Relaxed point defects in Mg2TeSe (I-42d)

Each is one defect in a periodic cell, named by the atoms that it adds and removes. Nearby atoms may have rearranged, and its site needn't be the most stable one. Unless it was free, the lattice is the bulk crystal's, which may come from another functional.

One Se vacancy (Mg24Se11Te12, charge +2), relaxed in r2SCAN+rVV10:
47
Lattice="3.0949 -9.2847 -6.1566 3.0949 9.2847 -6.1566 9.2847 -3.0949 6.1566" pbc="T T T"
Te 6.11 -3.121 -9.301
Mg 8.112 -1.755 -8.163
Mg 4.243 1.786 -8.157
Mg 4.656 -4.883 -7.707
Se 6.18 -6.215 -6.162
Te 9.32 3.029 -6.165
Te 9.163 -3.065 -6.073
Te 3.11 3.064 -6.088
Mg 4.796 -7.771 -4.677
Mg 13.737 -4.617 -4.686
Mg 10.975 -1.52 -4.718
Mg 4.829 4.674 -4.655
Mg 7.504 -4.728 -4.576
Mg 4.421 -1.97 -4.203
Mg 7.972 1.957 -4.11
Se 6.272 -9.243 -3.167
Se 12.289 -3.118 -3.173
Te 9.298 -6.193 -3.086
Te 3.162 -6.127 -3.13
Te 3.086 0.048 -3.055
Te 9.24 6.165 -3.079
Se 6.212 -3.18 -2.974
Te 9.361 -0.055 -3.005
Se 6.14 3.211 -2.987
Mg 10.827 -10.677 -1.594
Mg 7.809 -7.941 -1.557
Mg 10.771 -4.434 -1.553
Mg 1.515 -1.698 -1.532
Mg 7.737 -1.727 -1.491
Mg 4.665 1.717 -1.496
Mg 10.891 1.736 -1.479
Mg 4.641 -4.508 -1.413
Mg 7.707 4.557 -1.42
Te 12.393 -6.17 -0.108
Se 9.323 -9.302 -0.019
Se 3.091 -3.056 -0.003
Se 9.26 -3.121 0.022
Te 6.253 0.04 -0.021
Se 9.281 3.101 -0.025
Mg 10.674 -7.698 1.462
Mg 10.604 -1.577 1.538
Mg 4.561 -1.522 1.457
Mg 7.944 1.569 1.548
Mg 7.909 -4.657 1.57
Se 9.312 -6.216 3.072
Se 9.285 -0.008 3.063
Te 9.257 -3.087 6.132

One Se vacancy (Mg24Se11Te12, charge -2), relaxed in r2SCAN+rVV10:
47
Lattice="3.0949 -9.2847 -6.1566 3.0949 9.2847 -6.1566 9.2847 -3.0949 6.1566" pbc="T T T"
Te 6.242 -2.903 -9.072
Te 6.127 2.882 -9.013
Mg 4.68 -4.786 -7.711
Mg 7.673 -0.854 -7.25
Mg 4.565 0.877 -7.286
Te 9.217 -3.14 -6.283
Se 6.211 -6.225 -6.175
Se 12.295 -0.018 -6.157
Te 3.174 3.171 -6.089
Mg 4.671 -1.226 -5.16
Mg 7.624 1.257 -5.057
Mg 10.878 -1.617 -4.683
Mg 4.798 -7.718 -4.577
Mg 7.548 -4.603 -4.627
Mg 13.769 -4.636 -4.603
Mg 4.827 4.723 -4.484
Se 6.086 -2.955 -3.268
Se 12.342 -3.083 -3.173
Se 6.267 2.967 -3.215
Se 6.208 -9.266 -3.085
Te 9.307 -6.131 -3.057
Te 3.089 -0.033 -3.076
Te 9.293 0.012 -3.073
Se 12.385 3.068 -3.055
Mg 4.635 -4.413 -1.655
Mg 7.723 -1.769 -1.629
Mg 4.683 1.696 -1.6
Mg 7.72 4.402 -1.611
Mg 10.822 -10.61 -1.523
Mg 7.687 -7.84 -1.529
Mg 11.027 -4.484 -1.457
Mg 1.555 -1.719 -1.525
Mg 10.843 1.674 -1.502
Te 6.24 -6.012 -0.026
Se 3.108 -3.08 0.014
Se 9.353 -3.075 -0.041
Te 6.222 -0.019 -0.012
Se 9.29 3.094 -0.001
Te 12.281 -6.442 0.093
Mg 7.992 -4.594 1.538
Mg 10.733 -1.527 1.513
Mg 7.892 1.57 1.55
Mg 4.484 -1.524 1.553
Mg 10.622 -7.959 1.693
Te 6.217 -3.09 3.092
Se 9.302 0.009 3.058
Te 9.284 -3.072 6.139

One Se vacancy (Mg24Se11Te12, charge -1, atomic moments summing to 0.3 μB), relaxed in r2SCAN+rVV10:
47
Lattice="3.0949 -9.2847 -6.1566 3.0949 9.2847 -6.1566 9.2847 -3.0949 6.1566" pbc="T T T"
Se 9.274 0.008 -9.203
Te 6.257 -2.95 -9.099
Te 6.14 2.931 -9.073
Mg 4.661 -4.775 -7.708
Mg 7.645 -0.992 -7.341
Mg 4.699 1.003 -7.337
Se 6.195 -6.207 -6.178
Te 9.263 -3.098 -6.22
Se 12.354 -0.014 -6.14
Te 3.142 3.115 -6.123
Mg 4.84 -1.278 -4.99
Mg 7.543 1.314 -4.957
Mg 4.811 -7.724 -4.584
Mg 7.547 -4.603 -4.644
Mg 13.776 -4.645 -4.59
Mg 10.977 -1.605 -4.611
Mg 4.815 4.691 -4.542
Se 6.111 -2.972 -3.236
Se 6.244 2.985 -3.203
Te 9.27 -6.169 -3.092
Se 12.389 -3.11 -3.056
Te 3.104 -0.019 -3.118
Te 9.273 0.01 -3.11
Se 12.383 3.079 -3.072
Mg 4.631 -4.422 -1.635
Mg 1.562 -1.711 -1.551
Mg 7.714 -1.735 -1.607
Mg 4.658 1.708 -1.594
Mg 7.718 4.419 -1.604
Mg 10.83 -10.64 -1.53
Mg 7.718 -7.878 -1.523
Mg 10.876 -4.515 -1.512
Mg 10.837 1.683 -1.536
Te 6.194 -6.097 -0.034
Se 3.099 -3.085 0
Se 9.297 -3.081 -0.033
Te 0.01 0.011 -0.01
Te 6.187 -0.014 -0.012
Se 9.294 3.096 -0.004
Te 12.342 -6.287 0.063
Mg 7.938 -4.629 1.531
Mg 10.679 -1.53 1.527
Mg 7.892 1.557 1.526
Mg 10.67 -7.86 1.641
Mg 4.454 -1.533 1.564
Te 6.202 -3.093 3.081
Se 9.287 0.02 3.069

One Se vacancy (Mg24Se11Te12, charge -3, atomic moments summing to 0.3 μB), relaxed in r2SCAN+rVV10:
47
Lattice="3.0949 -9.2847 -6.1566 3.0949 9.2847 -6.1566 9.2847 -3.0949 6.1566" pbc="T T T"
Te 6.218 -2.991 -9.162
Te 6.139 2.94 -9.068
Mg 4.678 -4.779 -7.688
Mg 7.525 -0.783 -7.437
Mg 4.745 0.747 -7.378
Te 9.148 -3.063 -6.303
Se 6.223 -6.211 -6.151
Te 15.453 -3.073 -6.151
Se 12.32 0.014 -6.175
Te 3.204 3.091 -6.16
Te 9.241 3.149 -6.113
Te 3.102 -3.252 -6.018
Mg 4.855 -1.069 -5.011
Mg 7.362 1.066 -4.988
Mg 10.866 -1.581 -4.717
Mg 4.8 -7.711 -4.573
Mg 7.572 -4.587 -4.608
Mg 13.742 -4.646 -4.598
Mg 4.805 4.658 -4.528
Se 12.321 -3.062 -3.222
Se 6.119 -2.996 -3.185
Se 6.245 3.012 -3.153
Se 6.264 -9.263 -3.149
Te 9.305 0.022 -3.075
Se 12.373 3.066 -3.063
Te 9.335 -6.1 -3.009
Te 3.03 -0.016 -3.015
Mg 4.661 -4.46 -1.617
Mg 7.771 -1.766 -1.627
Mg 4.67 1.706 -1.595
Mg 7.672 4.454 -1.565
Mg 10.826 -10.613 -1.529
Mg 7.668 -7.835 -1.529
Mg 1.522 -1.732 -1.507
Mg 10.857 1.652 -1.492
Mg 11.11 -4.422 -1.41
Se 3.103 -3.098 0.007
Se 9.345 -3.096 -0.013
Te 6.25 -0.013 -0.027
Se 9.275 3.093 -0.013
Mg 7.936 -4.643 1.509
Mg 4.513 -1.542 1.509
Mg 10.746 -1.522 1.504
Mg 10.673 -7.894 1.644
Mg 7.885 1.588 1.566
Te 6.214 -3.098 3.094
Se 9.304 0.019 3.061

One Te vacancy (Mg24Se12Te11, charge +2), relaxed in r2SCAN+rVV10:
47
Lattice="3.0949 -9.2847 -6.1566 3.0949 9.2847 -6.1566 9.2847 -3.0949 6.1566" pbc="T T T"
Te 6.248 -3.041 -9.273
Te 6.149 3.077 -9.257
Se 9.331 -0.032 -9.216
Mg 4.673 -4.736 -7.677
Mg 7.724 -1.328 -7.653
Mg 4.641 1.35 -7.662
Se 6.223 -6.144 -6.18
Te 9.287 -3.072 -6.188
Se 6.181 0.014 -6.129
Se 12.385 -0.022 -6.148
Te 9.278 3.073 -6.132
Se 6.205 6.141 -6.129
Mg 7.608 -4.578 -4.629
Mg 4.802 -1.51 -4.595
Mg 10.959 -1.55 -4.626
Mg 7.557 1.541 -4.583
Mg 4.8 4.58 -4.622
Mg 5.196 -7.382 -4.265
Mg 13.399 -4.974 -4.287
Te 9.289 -6.214 -3.104
Se 6.147 -3.115 -3.091
Se 12.35 -3.063 -3.072
Te 9.273 -0.014 -3.081
Se 6.181 3.09 -3.062
Se 12.358 3.052 -3.11
Te 9.333 6.141 -3.053
Te 3.043 0.05 -3.033
Mg 10.535 -10.294 -1.92
Mg 1.875 -2.078 -1.87
Mg 7.718 -1.741 -1.579
Mg 7.742 -7.886 -1.489
Mg 4.673 -4.519 -1.52
Mg 10.779 -4.451 -1.536
Mg 4.678 1.711 -1.508
Mg 10.843 1.655 -1.549
Mg 7.699 4.476 -1.537
Se 9.289 3.086 -0.059
Te 12.376 -6.138 -0.01
Se 9.257 -3.083 -0.015
Te 6.18 -0.048 -0.007
Te 12.38 -0.022 -0.004
Mg 10.675 -7.726 1.467
Mg 7.933 -4.647 1.495
Mg 4.503 -1.588 1.538
Mg 10.636 -1.55 1.495
Mg 7.888 1.536 1.451
Se 9.346 0.079 3.041

One Te vacancy (Mg24Se12Te11, charge -2), relaxed in r2SCAN+rVV10:
47
Lattice="3.0949 -9.2847 -6.1566 3.0949 9.2847 -6.1566 9.2847 -3.0949 6.1566" pbc="T T T"
Te 6.086 -2.916 -9.458
Se 9.299 0.013 -9.182
Mg 4.635 -4.747 -7.82
Mg 7.72 -1.408 -7.754
Mg 4.674 1.377 -7.754
Se 6.153 6.098 -6.261
Se 6.178 -6.109 -6.242
Te 3.097 -3.088 -6.152
Te 9.292 -3.104 -6.178
Se 6.206 -0.007 -6.162
Mg 13.756 -4.182 -5.154
Mg 4.859 -8.209 -5.113
Mg 11.085 -1.561 -4.657
Mg 7.57 -4.662 -4.643
Mg 4.811 -1.543 -4.621
Mg 7.582 1.553 -4.624
Mg 4.779 4.68 -4.628
Te 3.2 -6.38 -3.273
Te 9.289 -6.204 -3.071
Se 6.194 -3.111 -3.082
Se 12.382 -3.113 -3.07
Te 3.101 -0.013 -3.09
Te 9.311 -0.009 -3.094
Se 6.188 3.119 -3.103
Mg 4.607 -4.588 -1.63
Mg 4.612 1.746 -1.572
Mg 7.8 4.467 -1.553
Mg 7.782 -7.954 -1.491
Mg 10.838 -4.459 -1.536
Mg 7.721 -1.698 -1.527
Mg 10.855 1.762 -1.538
Mg 10.833 -11.187 -1.03
Mg 1.505 -1.172 -0.974
Te 6.223 -6.182 0.014
Se 9.269 -3.091 0.008
Te 6.156 0.021 -0.003
Te 12.378 -0.031 -0.012
Se 9.249 3.02 0.028
Se 9.369 -9.201 0.093
Mg 4.317 -1.538 1.446
Mg 7.913 -4.627 1.623
Mg 10.646 -1.548 1.589
Mg 7.935 1.431 1.636
Mg 10.692 -7.655 1.713
Te 6.133 -3.037 3.015
Se 9.367 -5.997 3.28
Se 9.215 -0.179 3.254

One Te vacancy (Mg24Se12Te11, charge -3, atomic moments summing to 0.2 μB), relaxed in r2SCAN+rVV10:
47
Lattice="3.0949 -9.2847 -6.1566 3.0949 9.2847 -6.1566 9.2847 -3.0949 6.1566" pbc="T T T"
Te 6.105 -2.961 -9.391
Mg 4.664 -4.778 -7.789
Mg 7.721 -1.384 -7.756
Mg 4.658 1.375 -7.748
Se 6.206 -6.13 -6.218
Te 3.112 -3.096 -6.152
Te 9.297 -3.08 -6.179
Te 3.096 3.066 -6.151
Se 6.197 6.111 -6.219
Se 6.194 -0.003 -6.135
Mg 13.954 -4.257 -5.28
Mg 4.616 -8.162 -5.242
Mg 7.579 -4.652 -4.655
Mg 11.161 -1.597 -4.677
Mg 4.769 -1.522 -4.583
Mg 7.6 1.544 -4.609
Mg 4.794 4.693 -4.623
Te 3.157 -6.331 -3.235
Se 6.127 -9.24 -3.109
Te 9.283 -6.195 -3.068
Se 12.445 -3.159 -3.098
Se 6.198 -3.103 -3.083
Te 9.357 -0.021 -3.098
Se 6.199 3.114 -3.093
Te 3.035 -0.056 -3.004
Mg 4.59 -4.565 -1.621
Mg 4.609 1.729 -1.569
Mg 7.816 4.503 -1.558
Mg 7.709 -7.951 -1.543
Mg 10.873 -4.458 -1.549
Mg 7.745 -1.694 -1.537
Mg 10.871 1.8 -1.513
Mg 10.994 -11.101 -0.886
Mg 1.261 -1.333 -0.863
Se 9.308 -9.172 0.033
Te 6.201 -6.171 0.005
Se 9.292 -3.091 -0.004
Te 6.166 0.007 -0.008
Se 9.215 3.023 0.013
Mg 4.362 -1.546 1.496
Mg 10.653 -7.676 1.642
Mg 7.904 -4.621 1.6
Mg 10.66 -1.553 1.613
Mg 7.936 1.451 1.616
Te 6.211 -2.999 3.073
Se 9.347 -6.048 3.193
Se 9.239 -0.124 3.21

One Mg vacancy (Mg23Se12Te12, charge -2), relaxed in r2SCAN+rVV10:
47
Lattice="3.0949 -9.2847 -6.1566 3.0949 9.2847 -6.1566 9.2847 -3.0949 6.1566" pbc="T T T"
Te 6.166 -3.09 -9.237
Se 9.25 0.032 -9.234
Mg 4.724 1.445 -7.777
Mg 4.696 -4.857 -7.658
Mg 7.793 -1.349 -7.745
Se 6.151 -6.237 -6.161
Se 6.187 -0.009 -6.165
Te 3.099 3.08 -6.161
Te 9.267 -3.111 -6.13
Te 3.185 -9.198 -6.046
Mg 7.489 -4.73 -4.674
Mg 13.816 -4.58 -4.693
Mg 4.807 -1.561 -4.63
Mg 11.026 -1.557 -4.634
Mg 7.571 1.549 -4.648
Mg 4.805 4.674 -4.619
Te 3.193 -6.266 -3.182
Te 9.274 -6.192 -3.07
Se 6.183 -3.112 -3.086
Se 12.387 -3.097 -3.074
Te 3.099 -0.016 -3.077
Te 9.285 -0.009 -3.08
Se 6.195 3.095 -3.098
Se 12.379 3.105 -3.066
Mg 7.702 -7.986 -1.572
Mg 4.55 -4.526 -1.605
Mg 10.892 -10.731 -1.454
Mg 10.842 -4.484 -1.547
Mg 7.712 -1.732 -1.542
Mg 1.472 -1.646 -1.455
Mg 10.834 1.725 -1.532
Mg 4.592 1.778 -1.51
Mg 7.731 4.492 -1.547
Se 9.302 -9.273 0.016
Te 6.192 -6.181 -0.017
Te 12.366 -6.202 -0.003
Se 3.097 -3.087 -0.006
Se 9.285 -3.097 0.001
Te 6.181 0 -0.014
Se 9.271 3.094 0
Mg 7.891 -4.652 1.546
Mg 10.721 -7.791 1.631
Mg 10.665 -1.551 1.564
Mg 4.395 -1.477 1.59
Mg 7.891 1.54 1.552
Te 6.188 -3.073 3.069
Se 9.273 -0.006 3.084

One Mg vacancy (Mg23Se12Te12, charge -1, atomic moments summing to 0.5 μB), relaxed in r2SCAN+rVV10:
47
Lattice="3.0949 -9.2847 -6.1566 3.0949 9.2847 -6.1566 9.2847 -3.0949 6.1566" pbc="T T T"
Te 6.203 2.871 -9.43
Te 6.192 -3.084 -9.257
Se 9.227 0 -9.275
Mg 4.714 -4.841 -7.678
Mg 7.809 -1.372 -7.732
Mg 4.665 1.305 -7.737
Te 3.152 3.081 -6.194
Te 9.283 3.083 -6.161
Se 6.113 -6.247 -6.15
Te 9.267 -3.128 -6.133
Se 6.198 -0.038 -6.149
Se 12.335 0.04 -6.137
Te 3.13 -9.033 -5.938
Mg 7.492 -4.744 -4.69
Mg 13.78 -4.588 -4.622
Mg 4.79 -1.566 -4.614
Mg 10.987 -1.559 -4.628
Mg 7.557 1.541 -4.62
Mg 4.834 4.667 -4.622
Te 9.257 -6.216 -3.085
Se 6.177 -3.133 -3.104
Se 12.325 -3.126 -3.068
Te 3.098 0.027 -3.075
Te 9.286 -0.001 -3.064
Se 6.203 3.107 -3.08
Mg 4.621 -4.588 -1.651
Mg 7.661 -7.986 -1.612
Mg 10.853 -10.589 -1.489
Mg 10.795 -4.52 -1.539
Mg 7.703 -1.738 -1.546
Mg 10.859 1.725 -1.539
Mg 4.6 1.799 -1.49
Mg 7.749 4.495 -1.538
Mg 1.569 -1.569 -1.39
Te 12.367 -6.211 -0.003
Se 3.138 -3.122 -0.043
Se 9.279 -3.098 -0.002
Te 6.187 0.005 -0.019
Se 9.318 3.115 -0.006
Mg 10.672 -1.536 1.524
Mg 7.904 1.559 1.526
Mg 10.664 -7.748 1.579
Mg 7.915 -4.651 1.555
Mg 4.445 -1.503 1.588
Te 6.241 -3.072 3.111
Se 9.3 0.021 3.055
Se 9.345 -6.121 3.161

One interstitial Se atom (Mg24Se13Te12, charge -1, atomic moments summing to 0.6 μB), loosely relaxed in r2SCAN+rVV10:
49
Lattice="3.0949 -9.2847 -6.1566 3.0949 9.2847 -6.1566 9.2847 -3.0949 6.1566" pbc="T T T"
Te 6.346 -2.742 -8.916
Mg 4.994 0.82 -8.014
Mg 4.637 -4.781 -7.892
Mg 7.985 -1.172 -7.455
Te 3.533 2.803 -6.758
Se 6.171 -6.151 -6.237
Se 6.103 6.213 -6.168
Te 3.092 -3.135 -6.141
Te 9.295 -3.036 -5.979
Se 6.303 0.02 -5.975
Se 12.304 0.008 -6.025
Mg 4.863 -7.766 -4.727
Mg 13.747 -4.991 -4.694
Mg 4.51 4.711 -4.71
Mg 7.523 -4.67 -4.595
Mg 4.803 -1.568 -4.601
Mg 7.564 1.693 -4.499
Mg 11.015 -1.528 -4.416
Se 12.393 -3.322 -3.19
Te 3.063 0.078 -3.165
Se 5.996 3.223 -3.166
Se 6.264 -9.191 -3.068
Te 3.173 -6.283 -3.136
Te 9.328 -6.194 -3.099
Te 9.208 6.218 -3.101
Se 6.132 -3.137 -3.03
Te 9.242 0.053 -2.974
Se 12.341 3.098 -3.035
Mg 1.54 -1.653 -1.602
Mg 4.632 1.736 -1.576
Mg 7.488 4.637 -1.638
Mg 7.811 -7.844 -1.509
Mg 4.572 -4.514 -1.484
Mg 10.831 -4.476 -1.493
Mg 7.688 -1.724 -1.516
Mg 10.831 1.707 -1.359
Mg 10.678 -10.776 -1.348
Se 8.985 3.222 -0.209
Te 6.22 -6.15 0.042
Se 9.315 -3.02 0.021
Te 6.16 0.032 0
Te 12.338 6.077 0.064
Se 11.196 1.281 1.274
Mg 10.717 -1.302 1.448
Mg 4.427 -1.523 1.511
Mg 8.038 1.502 1.526
Mg 10.659 -7.747 1.619
Mg 7.938 -4.571 1.586
Se 9.06 -0.152 3.284

One interstitial Te atom (Mg24Se12Te13, charge -1, atomic moments summing to 0.6 μB), loosely relaxed in r2SCAN+rVV10:
49
Lattice="3.0949 -9.2847 -6.1566 3.0949 9.2847 -6.1566 9.2847 -3.0949 6.1566" pbc="T T T"
Te 6.313 -2.821 -9.032
Mg 4.611 -4.866 -7.956
Mg 4.96 1.125 -7.952
Mg 7.908 -1.185 -7.569
Te 3.956 3.443 -7.07
Se 6.241 -6.132 -6.325
Te 9.231 3.073 -6.211
Te 3.115 9.164 -6.105
Te 9.277 -3.001 -6.035
Se 6.235 0.014 -6.047
Se 12.22 0.035 -5.94
Mg 5.014 -7.812 -4.846
Mg 4.771 -1.604 -4.664
Mg 4.665 4.778 -4.674
Mg 13.741 -4.731 -4.572
Mg 7.536 -4.65 -4.629
Mg 7.553 1.629 -4.554
Mg 10.922 -1.504 -4.381
Te 3.345 -6.272 -3.341
Se 6.075 3.191 -3.166
Se 6.303 -9.199 -3.083
Te 9.351 -6.173 -3.144
Se 6.155 -3.101 -3.073
Te 3.06 -0.041 -3.111
Te 9.212 6.17 -3.068
Se 12.371 -3.155 -3.047
Te 9.227 0.1 -2.929
Mg 4.561 -4.485 -1.555
Mg 1.553 -1.777 -1.556
Mg 4.649 1.715 -1.643
Mg 7.539 4.577 -1.574
Mg 7.846 -7.84 -1.539
Mg 10.82 -4.502 -1.475
Mg 7.663 -1.694 -1.516
Mg 10.834 1.804 -1.398
Mg 10.52 -10.88 -1.152
Se 9.137 3.306 -0.082
Te 12.375 -6.27 -0.038
Se 9.2 -3.116 -0.004
Se 3.178 -2.978 0.037
Te 6.232 0.113 0.002
Te 11.132 0.646 1.316
Mg 7.787 -4.647 1.487
Mg 4.567 -1.453 1.543
Mg 10.661 -7.742 1.644
Mg 8.154 1.488 1.556
Mg 10.17 -1.77 1.962
Se 9.21 -6.085 3.019
Se 8.799 -0.161 3.517

One interstitial Mg atom (Mg25Se12Te12, charge +1, atomic moments summing to 0.3 μB), loosely relaxed in r2SCAN+rVV10:
49
Lattice="3.0949 -9.2847 -6.1566 3.0949 9.2847 -6.1566 9.2847 -3.0949 6.1566" pbc="T T T"
Te 6.143 -3.169 -9.228
Se 9.272 -0.034 -9.218
Mg 4.792 1.334 -7.773
Mg 7.786 -1.379 -7.648
Mg 4.6 -4.841 -7.425
Te 9.281 -3.127 -6.155
Se 6.202 -0.046 -6.161
Te 3.265 3.082 -6.207
Te 9.27 3.089 -6.172
Se 6.26 -6.209 -6.106
Se 12.343 0.01 -6.128
Mg 4.856 -7.742 -4.604
Mg 7.595 -4.657 -4.558
Mg 13.763 -4.462 -4.595
Mg 4.797 -1.518 -4.57
Mg 10.975 -1.539 -4.62
Mg 7.569 1.543 -4.644
Mg 4.966 4.641 -4.622
Te 9.332 -6.261 -3.108
Te 3.125 -6.165 -3.133
Se 6.186 -3.091 -3.089
Te 9.245 -0.026 -3.089
Te 3.024 0.078 -3.147
Se 6.251 3.098 -3.052
Se 12.36 3.086 -3.067
Se 12.364 -3.039 -3.039
Mg 10.825 -4.502 -1.574
Mg 1.57 -1.716 -1.591
Mg 4.609 1.741 -1.595
Mg 10.798 1.665 -1.624
Mg 7.781 4.563 -1.583
Mg 7.73 -7.911 -1.545
Mg 4.654 -4.466 -1.549
Mg 7.72 -1.73 -1.53
Mg 10.825 -10.674 -1.401
Se 9.247 -3.164 -0.057
Te 6.078 -0.043 -0.088
Se 3.109 -3.068 -0.025
Te 0.074 -0.016 0.011
Se 9.344 3.192 0.042
Te 12.347 -6.126 0.058
Mg 10.538 -1.556 1.419
Mg 7.802 1.411 1.425
Mg 10.636 -7.729 1.539
Mg 7.898 -4.672 1.53
Mg 10.717 1.432 1.472
Mg 4.465 -1.554 1.551
Te 6.259 -3.038 3.067
Se 9.307 0.034 3.232

Se in place of one Mg atom (Mg23Se13Te12, charge -2), relaxed in r2SCAN+rVV10:
48
Lattice="3.0949 -9.2847 -6.1566 3.0949 9.2847 -6.1566 9.2847 -3.0949 6.1566" pbc="T T T"
Te 6.152 -2.986 -9.256
Te 6.146 3.034 -9.267
Se 8.341 0.927 -9.194
Se 10.086 -0.88 -8.996
Mg 7.724 -1.166 -7.773
Mg 4.682 -4.798 -7.724
Mg 4.605 1.421 -7.686
Se 6.085 -6.212 -6.209
Te 3.084 -9.13 -6.1
Te 9.157 -3.063 -6.092
Se 6.089 0.022 -6.073
Mg 7.435 -4.735 -4.698
Mg 13.767 -4.529 -4.716
Mg 10.996 -1.524 -4.677
Mg 4.733 -1.56 -4.592
Mg 7.512 1.604 -4.623
Mg 4.771 4.749 -4.616
Te 9.185 -6.216 -3.095
Se 6.135 -3.129 -3.093
Se 12.33 -3.072 -3.087
Te 3.029 0.025 -3.09
Te 9.29 0.049 -3.126
Se 12.425 3.072 -3.053
Se 6.148 3.181 -3.097
Mg 7.757 -1.736 -1.658
Mg 7.487 -7.924 -1.639
Mg 4.556 -4.563 -1.615
Mg 10.795 -4.505 -1.607
Mg 4.535 1.832 -1.566
Mg 10.801 -10.636 -1.499
Mg 1.41 -1.574 -1.467
Mg 10.781 1.782 -1.537
Mg 7.667 4.599 -1.541
Te 6.243 0.053 -0.185
Se 3.034 -3.118 -0.129
Se 9.288 -3.079 -0.058
Se 9.223 -9.191 -0.014
Te 12.34 -6.186 -0.035
Te 12.32 0.056 0.021
Se 9.21 3.157 -0.014
Te 6.17 -6.113 0.056
Mg 4.741 -1.782 1.183
Mg 10.676 -7.779 1.544
Mg 8.024 -4.706 1.511
Mg 10.607 -1.51 1.538
Mg 7.845 1.577 1.519
Te 6.345 -3.2 3.042
Se 9.229 0.05 3.049

Se in place of one Mg atom (Mg23Se13Te12, charge -1, atomic moments summing to 0.6 μB), relaxed in r2SCAN+rVV10:
48
Lattice="3.0949 -9.2847 -6.1566 3.0949 9.2847 -6.1566 9.2847 -3.0949 6.1566" pbc="T T T"
Se 7.794 0.997 -9.56
Te 6.162 -3.049 -9.266
Te 5.98 3.153 -9.178
Se 9.807 -0.54 -9.037
Mg 7.625 -1.176 -7.81
Mg 4.698 -4.825 -7.709
Mg 4.55 1.391 -7.64
Se 6.102 -6.229 -6.197
Te 9.154 -3.04 -6.156
Se 6.102 0.029 -6.086
Te 3.161 -9.209 -6.042
Mg 7.457 -4.711 -4.734
Mg 13.752 -4.593 -4.655
Mg 10.966 -1.56 -4.668
Mg 4.754 -1.566 -4.594
Mg 7.54 1.57 -4.612
Mg 4.797 4.691 -4.616
Te 9.247 -6.18 -3.145
Se 6.162 -3.13 -3.106
Se 12.341 -3.078 -3.094
Te 3.059 0.017 -3.082
Te 9.309 0.036 -3.114
Se 6.189 3.152 -3.097
Mg 7.815 -7.941 -1.577
Mg 4.624 -4.543 -1.604
Mg 10.801 -4.482 -1.595
Mg 7.754 -1.729 -1.637
Mg 4.566 1.825 -1.554
Mg 10.907 -10.648 -1.492
Mg 1.54 -1.647 -1.471
Mg 10.809 1.768 -1.538
Mg 7.67 4.58 -1.527
Te 6.197 -6.248 -0.055
Te 12.364 -6.175 -0.055
Se 3.119 -3.133 -0.052
Te 6.24 0.045 -0.141
Se 9.317 -9.291 0.016
Se 9.262 -3.103 -0.043
Te 12.301 0.043 0.048
Se 9.242 3.158 -0.028
Mg 4.71 -1.69 1.327
Mg 10.633 -7.679 1.492
Mg 7.935 -4.7 1.497
Mg 10.602 -1.551 1.546
Mg 7.897 1.566 1.502
Se 9.311 -6.158 3.107
Te 6.321 -3.149 3.092
Se 9.257 0.035 3.058

Te in place of one Mg atom (Mg23Se12Te13, charge +4), relaxed in r2SCAN+rVV10:
48
Lattice="3.0949 -9.2847 -6.1566 3.0949 9.2847 -6.1566 9.2847 -3.0949 6.1566" pbc="T T T"
Te 6.229 -3.172 -9.279
Te 5.487 3.299 -8.654
Mg 4.625 -4.811 -7.758
Mg 7.662 -1.516 -7.632
Mg 4.5 0.846 -7.54
Te 3.574 3.338 -6.55
Se 6.278 -6.273 -6.174
Te 9.269 -3.163 -6.164
Te 3.096 -3.299 -6.061
Se 6.246 -0.128 -6.067
Se 12.265 0.022 -6.129
Te 9.161 3.128 -6.127
Te 4.727 -7.603 -4.56
Mg 4.837 -1.699 -4.607
Mg 10.972 -1.612 -4.603
Mg 7.585 1.498 -4.551
Mg 5.046 4.75 -4.572
Mg 13.755 -4.718 -4.548
Mg 7.658 -4.641 -4.479
Te 3.182 0.072 -3.227
Se 6.128 -9.268 -3.144
Te 9.304 -6.355 -3.128
Se 12.287 -3.263 -3.09
Te 9.349 -0.022 -3.068
Se 6.265 3.124 -3.064
Se 6.141 -3.214 -3.04
Mg 10.754 -10.299 -1.657
Mg 1.692 -1.636 -1.666
Mg 10.828 1.83 -1.692
Mg 7.766 -1.774 -1.634
Mg 4.807 1.61 -1.645
Mg 10.82 -4.712 -1.525
Mg 7.796 4.479 -1.519
Mg 7.691 -7.775 -1.443
Mg 4.576 -4.37 -1.4
Te 12.372 -12.227 -0.068
Se 9.291 -3.188 -0.128
Te 6.319 -0.01 -0.074
Se 3.109 -2.872 0.044
Se 9.404 3.133 -0.047
Mg 8 1.575 1.411
Mg 7.78 -4.516 1.468
Mg 4.657 -1.477 1.47
Mg 10.363 -7.599 1.558
Mg 10.459 -1.807 1.584
Se 9.389 0.029 2.941
Se 9.213 -5.913 3.077
Te 6.226 -2.97 3.19
